Relaxed structures: P-62m Pd2Si(10-10) on R-3 CaPdF6(12-32)

3 cells of Pd2Si(10-10) on 1 of CaPdF6(12-32), with [1-21-3] along [2-201]; the film is strained by +3.8% and −4.3% in the plane and +0.8% along its normal. The learned potential PET-MAD placed the film on the substrate, for up to three pairs of terminations. DFT then relaxed up to 6 Å on each side of the interface, with the rest of the substrate held and the rest of the film rigid, and the same atoms of each slab alone.

The interface (12 Ca, 72 F, 66 Pd and 27 Si atoms), relaxed in r2SCAN+rVV10:
177
Lattice="7.6238 0 0 2.4435 8.8168 0 0 0 50.4" pbc="T T F"
F 2.475 6.08 7.078
F 7.564 6.605 7.944
F 9.379 8.658 7.955
Pd 9.352 6.851 8.614
F 3.897 0.402 8.791
Ca 5.755 7.077 9.163
F 3.523 7.061 9.291
F 1.293 1.031 9.434
F 3.074 3.007 9.462
F 1.681 5.165 9.526
Ca 6.761 1.019 10.065
Pd 3.002 1.314 10.248
F 8.547 7.704 10.164
F 7.082 3.238 10.492
F 6.79 5.913 10.689
F 4.645 4.482 10.925
F 4.741 1.551 11.005
F 5.361 8.341 11.096
Ca 2.474 4.451 11.584
F 2.137 2.187 11.695
Pd 6.347 4.441 11.804
F 2.81 6.662 12.132
F 7.501 0.529 12.164
F 8.068 4.511 12.624
F 7.874 7.659 12.612
F 5.91 2.976 12.938
F 5.606 5.665 13.068
Ca 5.799 7.887 13.367
Pd 9.611 7.887 13.367
F 3.698 1.281 13.734
F 3.236 3.975 13.819
F 1.187 2.281 14.153
F 3.7 8.098 14.196
F 9.275 6.404 14.53
F 6.369 0.281 14.616
Pd 2.9 2.493 14.982
Ca 6.712 2.493 14.982
F 7.054 4.704 15.349
F 6.591 7.398 15.435
F 4.612 2.704 15.812
F 4.543 5.704 15.768
F 2.564 1.01 16.145
F 2.101 3.704 16.231
Ca 2.443 5.915 16.598
Pd 6.255 5.915 16.598
F 7.504 2.004 17.05
F 2.786 8.126 16.964
F 5.456 0.31 17.383
F 7.968 6.126 17.427
F 5.919 4.432 17.76
F 5.457 7.126 17.846
Ca 3.356 0.521 18.213
Pd 7.168 0.521 18.213
F 3.698 2.732 18.579
F 3.236 5.426 18.665
F 1.256 0.732 19.042
F 1.187 3.732 18.998
F 9.275 7.855 19.375
F 6.369 1.732 19.461
Pd 2.9 3.943 19.828
Ca 6.712 3.943 19.828
F 7.054 6.155 20.194
F 4.148 0.032 20.28
F 4.543 7.155 20.614
F 4.612 4.154 20.657
F 2.564 2.461 20.991
F 2.101 5.155 21.077
Ca 2.482 7.373 21.424
F 0.36 0.8 21.523
Pd 6.249 7.343 21.468
F 7.795 3.748 21.861
F 5.701 2.132 22.004
F 8.012 7.344 22.391
F 5.879 5.871 22.637
F 5.448 8.57 22.796
Ca 3.675 1.967 22.896
Pd 7.446 2.071 22.851
F 3.088 7.003 23.491
F 1.578 1.808 23.71
F 6.945 0.529 23.906
Ca 7.723 5.384 23.893
F 4.49 3.592 24.03
F 6.997 3.276 24.248
F 2.009 4.435 24.209
Ca 3.874 8.546 24.738
F 3.69 0.843 25.062
F 7.419 7.148 25.205
Pd 3.581 4.67 25.34
Pd 5.429 0.166 25.75
F 9.686 8.357 26.298
F 1.335 1.565 26.394
F 5.938 1.954 26.371
F 7.81 4.62 26.357
F 5.227 4.878 26.367
F 5.049 7.539 26.496
F 2.67 5.837 26.658
Si 1.631 1.791 27.976
Si 7.835 4.847 27.954
Si 5.579 7.602 28.049
Pd 5.32 3.482 28.099
Pd 2.539 3.909 28.087
Pd 8.002 7.215 28.091
Pd 3.997 1.034 28.168
Pd 6.87 0.735 28.443
Pd 3.448 6.421 28.772
Pd 6.126 5.75 29.419
Pd 1.77 0.067 29.526
Pd 7.795 3.047 29.464
Si 5.538 1.998 29.905
Si 4.147 4.473 29.929
Si 9.626 7.851 29.97
Pd 8.783 5.448 30.32
Pd 2.84 2.429 30.41
Pd 6.944 8.241 30.479
Pd 7.735 1.091 31.529
Pd 4.414 6.921 31.492
Pd 6.052 3.983 31.559
Si 1.001 3.439 31.83
Si 6.943 6.264 31.848
Si 2.696 0.46 31.869
Pd 4.917 1.545 32.184
Pd 3.199 4.502 32.176
Pd 9.107 7.417 32.23
Si 6.559 0.466 33.725
Pd 2.521 2.26 33.726
Pd 7.259 2.729 33.727
Si 4.832 3.404 33.725
Pd 8.418 5.199 33.726
Pd 5.533 5.668 33.727
Si 3.105 6.343 33.725
Pd 6.691 8.138 33.726
Pd 3.806 8.607 33.727
Pd 4.925 1.541 35.232
Pd 3.198 4.48 35.232
Pd 9.095 7.419 35.232
Si 2.77 0.469 35.601
Si 1.044 3.408 35.601
Si 6.941 6.347 35.601
Pd 7.736 1.042 35.94
Pd 6.009 3.981 35.94
Pd 4.282 6.919 35.94
Pd 3.062 2.511 37.159
Pd 8.959 5.45 37.159
Pd 7.232 8.389 37.159
Si 5.718 1.938 37.499
Si 3.991 4.877 37.499
Si 2.264 7.816 37.499
Pd 1.977 0.071 37.865
Pd 7.874 3.01 37.865
Pd 6.147 5.949 37.865
Si 1.898 1.94 39.344
Si 7.795 4.879 39.344
Si 6.068 7.818 39.344
Pd 7.201 0.788 39.37
Pd 4.317 1.27 39.364
Pd 5.474 3.727 39.37
Pd 2.59 4.208 39.364
Pd 3.747 6.666 39.37
Pd 8.487 7.147 39.364
Pd 1.995 0.067 40.836
Pd 7.892 3.006 40.836
Pd 6.165 5.945 40.836
Si 5.73 2.005 41.231
Si 4.003 4.944 41.231
Si 2.276 7.883 41.231
Pd 3.068 2.556 41.564
Pd 8.966 5.495 41.564
Pd 7.239 8.434 41.564
Pd 0.556 1.18 42.923
Pd 6.453 4.119 42.923
Pd 4.726 7.057 42.923
Si 2.939 0.563 43.05
Si 1.212 3.502 43.05
Si 7.109 6.441 43.05
Pd 5.054 1.685 43.4
Pd 3.328 4.624 43.4
Pd 9.225 7.563 43.4

The slab of R-3 CaPdF6(12-32) alone (12 Ca, 72 F and 12 Pd atoms), relaxed in r2SCAN+rVV10:
96
Lattice="7.6238 0 0 2.4435 8.8168 0 0 0 34.56" pbc="T T F"
F 2.475 6.08 6.934
F 7.564 6.605 7.799
F 9.379 8.658 7.811
Pd 9.352 6.851 8.47
F 3.897 0.402 8.647
Ca 5.755 7.077 9.019
F 3.523 7.061 9.147
F 1.293 1.031 9.289
F 3.074 3.007 9.317
F 1.681 5.165 9.382
Ca 6.761 1.019 9.921
F 8.547 7.704 10.02
Pd 3.002 1.314 10.104
F 7.082 3.238 10.348
F 6.79 5.913 10.544
F 4.645 4.482 10.781
F 4.741 1.551 10.86
F 5.361 8.341 10.952
Ca 2.474 4.451 11.44
F 2.137 2.187 11.551
Pd 6.347 4.441 11.66
F 7.501 0.529 12.02
F 2.81 6.662 11.988
F 8.068 4.511 12.48
F 7.874 7.659 12.467
F 5.91 2.976 12.794
F 5.606 5.665 12.923
Ca 5.799 7.887 13.223
Pd 9.611 7.887 13.223
F 3.698 1.281 13.589
F 3.236 3.975 13.675
F 1.187 2.281 14.009
F 3.7 8.098 14.052
F 9.275 6.404 14.386
F 6.369 0.281 14.471
Pd 2.9 2.493 14.838
Ca 6.712 2.493 14.838
F 7.054 4.704 15.204
F 6.591 7.398 15.29
F 4.543 5.704 15.624
F 4.612 2.704 15.667
F 2.564 1.01 16.001
F 2.101 3.704 16.087
Ca 2.443 5.915 16.453
Pd 6.255 5.915 16.453
F 2.786 8.126 16.82
F 7.504 2.004 16.905
F 5.456 0.31 17.239
F 7.968 6.126 17.282
F 5.919 4.432 17.616
F 5.457 7.126 17.702
Ca 3.356 0.521 18.068
Pd 7.168 0.521 18.068
F 3.698 2.732 18.435
F 3.236 5.426 18.521
F 1.256 0.732 18.898
F 1.187 3.732 18.854
F 9.275 7.855 19.231
F 6.369 1.732 19.317
Pd 2.9 3.943 19.683
Ca 6.712 3.943 19.683
F 7.054 6.155 20.05
F 4.148 0.032 20.136
F 4.612 4.154 20.513
F 4.543 7.155 20.469
F 2.564 2.461 20.846
F 2.101 5.155 20.932
Ca 2.46 7.34 21.26
Pd 6.262 7.375 21.291
F 7.802 0.742 21.61
F 7.533 3.431 21.711
F 5.355 1.928 22.042
F 7.999 7.603 22.031
F 5.932 5.919 22.497
F 5.45 8.607 22.52
Pd 7.076 1.983 22.858
F 3.652 4.247 22.954
Ca 3.334 1.984 23.102
F 2.871 6.918 23.55
F 1.151 1.935 23.733
F 8.674 4.888 23.65
F 6.611 0.544 24.001
F 6.358 3.213 24.146
Pd 2.79 5.131 24.394
F 7.339 7.538 24.484
Ca 6.665 5.424 24.608
F 4.117 1.287 25.146
F 2.716 3.438 25.179
F 4.497 5.409 25.195
F 4.723 8.191 25.344
Ca 2.506 8.19 25.505
F 1.919 6.041 25.856
Pd 6.517 8.399 26.028
F 6.489 6.593 26.688
F 8.303 8.638 26.702
F 3.295 0.345 27.546

The strained slab of P-62m Pd2Si(10-10) alone (54 Pd and 27 Si atoms), relaxed in r2SCAN+rVV10:
81
Lattice="7.6238 0 0 2.4435 8.8168 0 0 0 28.8" pbc="T T F"
Pd 2.449 4.021 6.69
Pd 8.167 7.11 6.725
Pd 4.03 1.161 6.775
Si 1.653 1.843 6.811
Si 7.749 4.771 6.776
Si 5.806 7.71 6.872
Pd 7.018 0.745 7.002
Pd 5.398 3.584 6.954
Pd 3.594 6.521 7.142
Pd 6.132 5.828 8.221
Pd 1.807 0.04 8.276
Pd 7.756 2.994 8.314
Si 5.557 1.844 8.578
Si 3.95 4.671 8.579
Si 9.693 7.769 8.562
Pd 8.93 5.418 8.893
Pd 2.825 2.445 9.037
Pd 6.974 8.294 9.046
Pd 7.633 1.007 10.191
Pd 5.896 3.95 10.189
Pd 4.319 6.879 10.181
Si 2.672 0.427 10.541
Si 0.962 3.401 10.542
Si 6.894 6.253 10.518
Pd 9.035 7.367 10.85
Pd 4.848 1.506 10.858
Pd 3.13 4.463 10.864
Si 6.493 0.428 12.382
Pd 2.456 2.222 12.383
Pd 7.194 2.691 12.384
Si 4.766 3.367 12.382
Pd 8.353 5.161 12.383
Pd 5.467 5.63 12.384
Si 3.04 6.306 12.382
Pd 6.626 8.1 12.383
Pd 3.741 8.569 12.384
Pd 4.86 1.503 13.889
Pd 3.133 4.442 13.889
Pd 9.03 7.381 13.889
Si 2.705 0.431 14.258
Si 0.978 3.37 14.258
Si 6.875 6.309 14.258
Pd 7.671 1.004 14.597
Pd 5.944 3.943 14.597
Pd 4.217 6.882 14.597
Pd 2.997 2.474 15.816
Pd 8.894 5.412 15.816
Pd 7.167 8.351 15.816
Si 5.653 1.901 16.156
Si 3.926 4.84 16.156
Si 2.199 7.779 16.156
Pd 1.912 0.033 16.522
Pd 7.809 2.972 16.522
Pd 6.082 5.911 16.522
Pd 7.136 0.75 18.027
Pd 4.252 1.232 18.021
Si 1.833 1.903 18
Pd 5.409 3.689 18.027
Pd 2.525 4.171 18.021
Si 7.73 4.841 18
Pd 3.682 6.628 18.027
Pd 8.422 7.11 18.021
Si 6.003 7.78 18
Pd 1.93 0.029 19.493
Pd 7.827 2.968 19.493
Pd 6.1 5.907 19.493
Si 5.664 1.967 19.888
Si 3.938 4.906 19.888
Si 2.211 7.845 19.888
Pd 3.003 2.518 20.221
Pd 8.9 5.457 20.221
Pd 7.174 8.396 20.221
Pd 0.49 1.142 21.58
Pd 6.388 4.081 21.58
Pd 4.661 7.02 21.58
Si 2.874 0.526 21.707
Si 1.147 3.465 21.707
Si 7.044 6.403 21.707
Pd 4.989 1.648 22.057
Pd 3.262 4.587 22.057
Pd 9.159 7.526 22.057

The interface (12 Ca, 72 F, 66 Pd and 27 Si atoms), relaxed in r2SCAN+rVV10:
177
Lattice="7.6238 0 0 2.4435 8.8168 0 0 0 50.4" pbc="T T F"
F 2.475 6.08 7.127
F 7.564 6.605 7.992
F 9.379 8.658 8.004
Pd 9.352 6.851 8.663
F 3.897 0.402 8.84
Ca 5.755 7.077 9.212
F 3.523 7.061 9.34
F 1.293 1.031 9.482
F 3.074 3.007 9.51
F 1.681 5.165 9.575
Ca 6.761 1.019 10.114
F 8.547 7.704 10.213
Pd 3.002 1.314 10.297
F 7.082 3.238 10.541
F 6.79 5.913 10.737
F 4.645 4.482 10.974
F 4.741 1.551 11.054
F 5.361 8.341 11.145
Ca 2.474 4.451 11.633
F 2.137 2.187 11.744
Pd 6.347 4.441 11.853
F 7.501 0.529 12.213
F 2.81 6.662 12.181
F 8.068 4.511 12.673
F 7.874 7.659 12.66
F 5.91 2.976 12.987
F 5.606 5.665 13.116
Ca 5.799 7.887 13.416
Pd 9.611 7.887 13.416
F 3.698 1.281 13.782
F 3.236 3.975 13.868
F 1.187 2.281 14.202
F 3.7 8.098 14.245
F 9.275 6.404 14.579
F 6.369 0.281 14.664
Pd 2.9 2.493 15.031
Ca 6.712 2.493 15.031
F 7.054 4.704 15.398
F 6.591 7.398 15.483
F 4.543 5.704 15.817
F 4.612 2.704 15.86
F 2.564 1.01 16.194
F 2.101 3.704 16.28
Ca 2.443 5.915 16.646
Pd 6.255 5.915 16.646
F 2.786 8.126 17.013
F 7.504 2.004 17.099
F 5.456 0.31 17.432
F 7.968 6.126 17.475
F 5.919 4.432 17.809
F 5.457 7.126 17.895
Ca 3.356 0.521 18.261
Pd 7.168 0.521 18.261
F 3.698 2.732 18.628
F 3.236 5.426 18.714
F 1.187 3.732 19.047
F 1.256 0.732 19.091
F 9.275 7.855 19.424
F 6.369 1.732 19.51
Pd 2.9 3.943 19.876
Ca 6.712 3.943 19.876
F 7.054 6.155 20.243
F 4.148 0.032 20.329
F 4.612 4.154 20.706
F 4.543 7.155 20.662
F 2.564 2.461 21.039
F 2.101 5.155 21.125
Pd 6.234 7.336 21.512
Ca 2.46 7.385 21.491
F 0.436 0.803 21.627
F 7.771 3.724 21.95
F 5.715 2.047 22.079
F 7.968 7.336 22.468
F 5.832 5.841 22.614
Ca 3.671 1.877 22.921
Pd 7.45 2.057 22.945
F 5.424 8.521 22.886
F 3.124 7.019 23.542
F 4.056 3.821 23.68
F 1.573 1.864 23.856
F 6.994 0.496 23.998
Ca 7.476 5.449 24.131
F 6.849 3.251 24.3
Ca 3.858 8.527 24.913
F 1.735 4.713 25.022
F 3.784 0.951 25.093
Pd 3.684 5.082 25.099
F 5.599 5.487 25.364
F 7.634 7.316 25.426
Pd 5.513 0.383 25.914
F 3.297 6.503 26.395
F 5.946 2.161 26.61
F 9.772 8.712 26.563
F 1.369 1.835 26.676
F 5.232 8.031 26.751
F 3.641 3.561 26.936
Pd 1.788 4.497 28.042
Pd 3.788 1.546 28.095
Pd 7.841 7.367 28.091
Si 1.337 2.204 28.26
Si 7.189 5.149 28.366
Si 5.522 8.105 28.362
Pd 6.722 1.147 28.594
Pd 5.059 4.125 28.573
Pd 3.224 6.983 28.587
Pd 1.605 0.488 29.911
Pd 7.512 3.382 30.028
Pd 5.754 6.369 30.019
Si 5.205 2.276 30.088
Si 3.451 5.216 30.077
Si 9.355 8.135 30.054
Pd 2.776 2.955 30.235
Pd 4.516 0.014 30.273
Pd 8.673 5.874 30.282
Pd 6.904 1.21 31.589
Pd 5.173 4.173 31.562
Pd 3.432 7.142 31.568
Si 1.362 2.323 32.046
Si 7.26 5.25 32.052
Si 5.535 8.193 32.057
Pd 4.161 1.758 32.407
Pd 2.477 4.697 32.42
Pd 8.344 7.625 32.419
Pd 1.096 0.236 33.547
Pd 6.993 3.175 33.547
Pd 5.266 6.114 33.547
Si 6.064 0.809 33.886
Si 4.337 3.748 33.886
Si 2.611 6.687 33.886
Pd 2.181 2.677 34.253
Pd 8.078 5.616 34.253
Pd 6.352 8.555 34.253
Si 2.275 0.813 35.759
Pd 7.471 1.488 35.761
Pd 4.586 1.957 35.76
Si 8.172 3.752 35.759
Pd 5.744 4.427 35.761
Pd 2.859 4.896 35.76
Si 6.445 6.691 35.759
Pd 4.017 7.366 35.761
Pd 8.756 7.835 35.76
Pd 2.182 2.676 37.265
Pd 8.079 5.615 37.265
Pd 6.352 8.554 37.265
Si 6.063 0.809 37.635
Si 4.336 3.748 37.635
Si 2.61 6.687 37.635
Pd 1.098 0.237 37.974
Pd 6.995 3.176 37.974
Pd 5.268 6.115 37.974
Pd 4.112 1.73 39.115
Pd 2.385 4.669 39.115
Pd 8.282 7.608 39.115
Si 1.352 2.314 39.495
Si 7.25 5.253 39.495
Si 5.523 8.192 39.495
Pd 6.865 1.211 39.901
Pd 5.138 4.15 39.901
Pd 3.412 7.089 39.901
Pd 4.553 0.046 41.269
Pd 2.826 2.984 41.269
Pd 8.723 5.923 41.269
Pd 1.595 0.493 41.41
Pd 7.492 3.432 41.41
Pd 5.765 6.371 41.41
Si 5.23 2.304 41.468
Si 3.503 5.243 41.468
Si 9.401 8.182 41.468
Pd 6.812 1.197 42.96
Pd 5.086 4.136 42.96
Pd 3.359 7.075 42.96
Si 1.374 2.236 43.144
Si 7.271 5.175 43.144
Si 5.544 8.114 43.144
Pd 3.686 1.561 43.43
Pd 1.959 4.5 43.43
Pd 7.856 7.439 43.43

The strained slab of P-62m Pd2Si(10-10) alone (54 Pd and 27 Si atoms), relaxed in r2SCAN+rVV10:
81
Lattice="7.6238 0 0 2.4435 8.8168 0 0 0 28.8" pbc="T T F"
Pd 3.868 1.475 6.708
Pd 1.935 4.327 6.795
Pd 7.775 7.383 6.817
Si 1.508 1.982 7.031
Si 7.264 5.091 7.065
Si 5.447 8.133 7.089
Pd 6.878 1.028 7.199
Pd 5.092 4.055 7.217
Pd 3.287 7.036 7.274
Si 5.285 2.198 8.678
Pd 7.558 3.278 8.674
Si 3.465 5.118 8.687
Pd 5.747 6.302 8.713
Si 9.315 8.082 8.771
Pd 1.565 0.402 8.933
Pd 2.871 2.821 8.909
Pd 8.678 5.804 8.925
Pd 6.901 8.8 8.976
Pd 5.172 4.08 10.236
Pd 6.849 1.156 10.283
Pd 3.401 6.962 10.285
Si 1.371 2.234 10.713
Si 7.265 5.131 10.714
Si 5.512 8.064 10.746
Pd 4.195 1.684 11.142
Pd 2.423 4.549 11.061
Pd 8.313 7.529 11.082
Pd 1.099 0.141 12.232
Pd 6.996 3.08 12.232
Pd 5.269 6.019 12.232
Si 6.067 0.714 12.571
Si 4.34 3.653 12.571
Si 2.613 6.592 12.571
Pd 2.184 2.582 12.938
Pd 8.081 5.52 12.938
Pd 6.354 8.459 12.938
Si 2.278 0.718 14.444
Pd 7.474 1.393 14.446
Pd 4.589 1.862 14.445
Si 8.175 3.656 14.444
Pd 5.747 4.332 14.446
Pd 2.862 4.801 14.445
Si 6.448 6.595 14.444
Pd 4.02 7.271 14.446
Pd 8.759 7.74 14.445
Pd 2.184 2.581 15.95
Pd 8.081 5.52 15.95
Pd 6.355 8.459 15.95
Si 6.066 0.714 16.32
Si 4.339 3.653 16.32
Si 2.612 6.592 16.32
Pd 1.1 0.141 16.659
Pd 6.997 3.08 16.659
Pd 5.271 6.019 16.659
Pd 4.115 1.635 17.8
Pd 2.388 4.574 17.8
Pd 8.285 7.512 17.8
Si 1.355 2.219 18.18
Si 7.252 5.158 18.18
Si 5.526 8.097 18.18
Pd 6.868 1.116 18.586
Pd 5.141 4.055 18.586
Pd 3.415 6.994 18.586
Pd 2.829 2.889 19.954
Pd 8.726 5.828 19.954
Pd 7 8.767 19.954
Pd 1.598 0.398 20.095
Pd 7.495 3.337 20.095
Pd 5.768 6.276 20.095
Si 5.233 2.209 20.153
Si 3.506 5.148 20.153
Si 9.403 8.087 20.153
Pd 6.815 1.102 21.645
Pd 5.088 4.041 21.645
Pd 3.362 6.98 21.645
Si 1.377 2.141 21.829
Si 7.274 5.08 21.829
Si 5.547 8.019 21.829
Pd 3.688 1.466 22.115
Pd 1.962 4.404 22.115
Pd 7.859 7.343 22.115

The interface (12 Ca, 72 F, 66 Pd and 27 Si atoms), relaxed in r2SCAN+rVV10:
177
Lattice="7.6238 0 0 2.4435 8.8168 0 0 0 50.4" pbc="T T F"
F 2.475 6.08 6.967
F 7.564 6.605 7.832
F 9.379 8.658 7.844
Pd 9.352 6.851 8.503
F 3.897 0.402 8.68
Ca 5.755 7.077 9.052
F 3.523 7.061 9.18
F 1.293 1.031 9.323
F 3.074 3.007 9.35
F 1.681 5.165 9.415
Ca 6.761 1.019 9.954
Pd 3.002 1.314 10.137
F 8.547 7.704 10.053
F 7.082 3.238 10.381
F 6.79 5.913 10.578
F 4.645 4.482 10.814
F 4.741 1.551 10.894
F 5.361 8.341 10.985
Ca 2.474 4.451 11.473
F 2.137 2.187 11.584
Pd 6.347 4.441 11.693
F 2.81 6.662 12.021
F 7.501 0.529 12.053
F 8.068 4.511 12.513
F 7.874 7.659 12.5
F 5.91 2.976 12.827
F 5.606 5.665 12.956
Ca 5.799 7.887 13.256
Pd 9.611 7.887 13.256
F 3.698 1.281 13.623
F 3.236 3.975 13.708
F 1.187 2.281 14.042
F 3.7 8.098 14.085
F 9.275 6.404 14.419
F 6.369 0.281 14.505
Pd 2.9 2.493 14.871
Ca 6.712 2.493 14.871
F 7.054 4.704 15.238
F 6.591 7.398 15.324
F 4.612 2.704 15.701
F 4.543 5.704 15.657
F 2.564 1.01 16.034
F 2.101 3.704 16.12
Ca 2.443 5.915 16.486
Pd 6.255 5.915 16.486
F 7.504 2.004 16.939
F 2.786 8.126 16.853
F 5.456 0.31 17.272
F 7.968 6.126 17.316
F 5.919 4.432 17.649
F 5.457 7.126 17.735
Ca 3.356 0.521 18.102
Pd 7.168 0.521 18.102
F 3.698 2.732 18.468
F 3.236 5.426 18.554
F 1.256 0.732 18.931
F 1.187 3.732 18.887
F 9.275 7.855 19.264
F 6.369 1.732 19.35
Pd 2.9 3.943 19.717
Ca 6.712 3.943 19.717
F 7.054 6.155 20.083
F 4.148 0.032 20.169
F 4.612 4.154 20.546
F 4.543 7.155 20.503
F 2.564 2.461 20.88
F 2.101 5.155 20.965
Pd 6.244 7.331 21.331
Ca 2.445 7.398 21.309
F 0.341 0.823 21.567
F 7.814 3.668 21.793
F 5.654 2.159 22.051
F 7.947 7.378 22.34
F 5.956 5.755 22.356
F 5.347 8.55 22.572
Ca 3.613 1.97 22.868
Pd 7.428 2.111 22.889
F 2.872 7.053 23.39
F 1.571 1.835 23.818
F 3.745 3.91 23.817
F 6.96 0.589 23.956
Ca 7.412 5.615 24.142
F 6.931 3.414 24.244
F 5.257 6.271 24.682
Ca 3.953 8.401 24.734
F 3.711 0.446 24.797
Pd 3.526 5.34 25.132
F 8.082 7.202 25.579
F 1.703 4.67 25.665
Pd 5.418 0.345 25.789
F 5.145 2.215 26.164
F 3.291 6.872 26.388
F 7.265 0.405 26.506
F 2.265 0.48 26.928
F 5.881 6.563 27.037
F 4.261 4.374 27.274
Pd 2.233 4.538 27.991
Pd 8.346 7.484 28.144
Pd 4.542 1.544 28.248
Si 2.12 0.421 28.554
Pd 7.395 1.086 28.633
Si 8.056 3.319 28.583
Pd 5.857 3.98 28.623
Si 6.297 6.378 28.568
Pd 3.391 7.057 28.743
Pd 2.372 2.446 29.94
Pd 6.302 8.35 29.948
Pd 8.064 5.377 29.963
Si 2.988 4.938 30.209
Si 9.13 7.675 30.31
Si 4.928 1.838 30.442
Pd 5.206 5.844 30.628
Pd 1.136 0.006 30.801
Pd 7.09 2.853 30.767
Pd 6.343 0.659 32.23
Pd 3.471 1.148 32.239
Pd 4.632 3.624 32.175
Pd 1.739 4.112 32.166
Si 6.904 4.779 32.197
Pd 2.908 6.551 32.25
Pd 7.636 7.037 32.173
Si 5.221 7.69 32.217
Si 1.083 1.852 32.269
Pd 7.017 2.898 33.715
Pd 5.29 5.837 33.715
Pd 3.563 8.776 33.715
Si 4.862 1.826 34.084
Si 3.135 4.765 34.084
Si 9.032 7.704 34.084
Pd 2.204 2.399 34.423
Pd 8.101 5.338 34.423
Pd 6.374 8.277 34.423
Pd 6.881 0.93 35.642
Pd 5.154 3.869 35.642
Pd 3.427 6.808 35.642
Si 1.912 0.357 35.982
Si 7.809 3.296 35.982
Si 6.083 6.235 35.982
Pd 4.069 1.429 36.348
Pd 2.342 4.367 36.348
Pd 8.239 7.306 36.348
Si 5.702 0.353 37.854
Pd 1.664 2.148 37.855
Pd 6.403 2.617 37.856
Si 3.975 3.292 37.854
Pd 7.561 5.087 37.855
Pd 4.676 5.556 37.856
Si 2.248 6.231 37.854
Pd 5.834 8.026 37.855
Pd 2.949 8.495 37.856
Pd 4.074 1.435 39.362
Pd 2.348 4.374 39.362
Pd 8.245 7.313 39.362
Si 1.916 0.342 39.703
Si 7.813 3.281 39.703
Si 6.086 6.22 39.703
Pd 6.889 0.935 40.036
Pd 5.163 3.874 40.036
Pd 3.436 6.813 40.036
Pd 2.152 2.392 41.235
Pd 8.049 5.331 41.235
Pd 6.323 8.27 41.235
Si 4.808 1.772 41.644
Si 3.081 4.71 41.644
Si 8.978 7.649 41.644
Pd 6.982 2.893 41.954
Pd 5.255 5.832 41.954
Pd 3.529 8.771 41.954
Pd 6.261 0.616 43.209
Pd 4.534 3.555 43.209
Pd 2.808 6.494 43.209
Si 0.921 1.77 43.435
Si 6.818 4.709 43.435
Si 5.091 7.648 43.435
Pd 3.262 1.09 43.482
Pd 1.535 4.029 43.482
Pd 7.432 6.968 43.482

The strained slab of P-62m Pd2Si(10-10) alone (54 Pd and 27 Si atoms), relaxed in r2SCAN+rVV10:
81
Lattice="7.6238 0 0 2.4435 8.8168 0 0 0 28.8" pbc="T T F"
Pd 2.602 4.268 6.718
Pd 8.207 7.62 6.746
Pd 4.223 1.573 6.769
Si 2.259 0.238 7.149
Si 8.027 3.359 7.088
Si 6.058 6.556 7.091
Pd 7.565 1.003 7.198
Pd 5.677 4.115 7.176
Pd 3.479 6.893 7.291
Pd 8.091 5.394 8.458
Pd 2.223 2.373 8.608
Pd 6.533 8.406 8.751
Si 4.832 1.992 8.923
Si 3.078 4.902 8.88
Si 9.151 7.695 8.857
Pd 7.034 2.885 9.268
Pd 5.274 5.909 9.277
Pd 3.673 8.713 9.374
Si 6.937 4.775 10.744
Pd 6.391 0.661 10.755
Si 1.048 1.833 10.783
Pd 4.642 3.673 10.759
Pd 1.731 4.123 10.756
Pd 7.747 6.994 10.788
Pd 3.49 1.223 10.85
Pd 2.956 6.531 10.889
Si 5.321 7.729 10.85
Pd 7.051 2.909 12.299
Pd 5.324 5.848 12.299
Pd 3.597 8.787 12.299
Si 4.896 1.837 12.669
Si 3.169 4.776 12.669
Si 9.066 7.714 12.669
Pd 2.238 2.409 13.008
Pd 8.135 5.348 13.008
Pd 6.408 8.287 13.008
Pd 6.915 0.94 14.227
Pd 5.188 3.879 14.227
Pd 3.461 6.818 14.227
Si 1.946 0.367 14.566
Si 7.843 3.306 14.566
Si 6.117 6.245 14.566
Pd 4.102 1.439 14.932
Pd 2.376 4.378 14.932
Pd 8.273 7.317 14.932
Si 5.736 0.364 16.439
Pd 1.698 2.158 16.44
Pd 6.437 2.627 16.441
Si 4.009 3.303 16.439
Pd 7.595 5.097 16.44
Pd 4.71 5.566 16.441
Si 2.282 6.242 16.439
Pd 5.868 8.036 16.44
Pd 2.983 8.505 16.441
Pd 4.108 1.445 17.946
Pd 2.381 4.384 17.946
Pd 8.278 7.323 17.946
Si 1.95 0.352 18.288
Si 7.847 3.291 18.288
Si 6.12 6.23 18.288
Pd 6.923 0.946 18.62
Pd 5.197 3.885 18.62
Pd 3.47 6.824 18.62
Pd 2.186 2.402 19.82
Pd 8.083 5.341 19.82
Pd 6.357 8.28 19.82
Si 4.841 1.782 20.229
Si 3.115 4.721 20.229
Si 9.012 7.66 20.229
Pd 7.016 2.903 20.539
Pd 5.289 5.842 20.539
Pd 3.563 8.781 20.539
Pd 6.295 0.626 21.793
Pd 4.568 3.565 21.793
Pd 2.842 6.504 21.793
Si 0.955 1.78 22.02
Si 6.852 4.719 22.02
Si 5.125 7.658 22.02
Pd 3.296 1.1 22.066
Pd 1.569 4.039 22.066
Pd 7.466 6.978 22.066
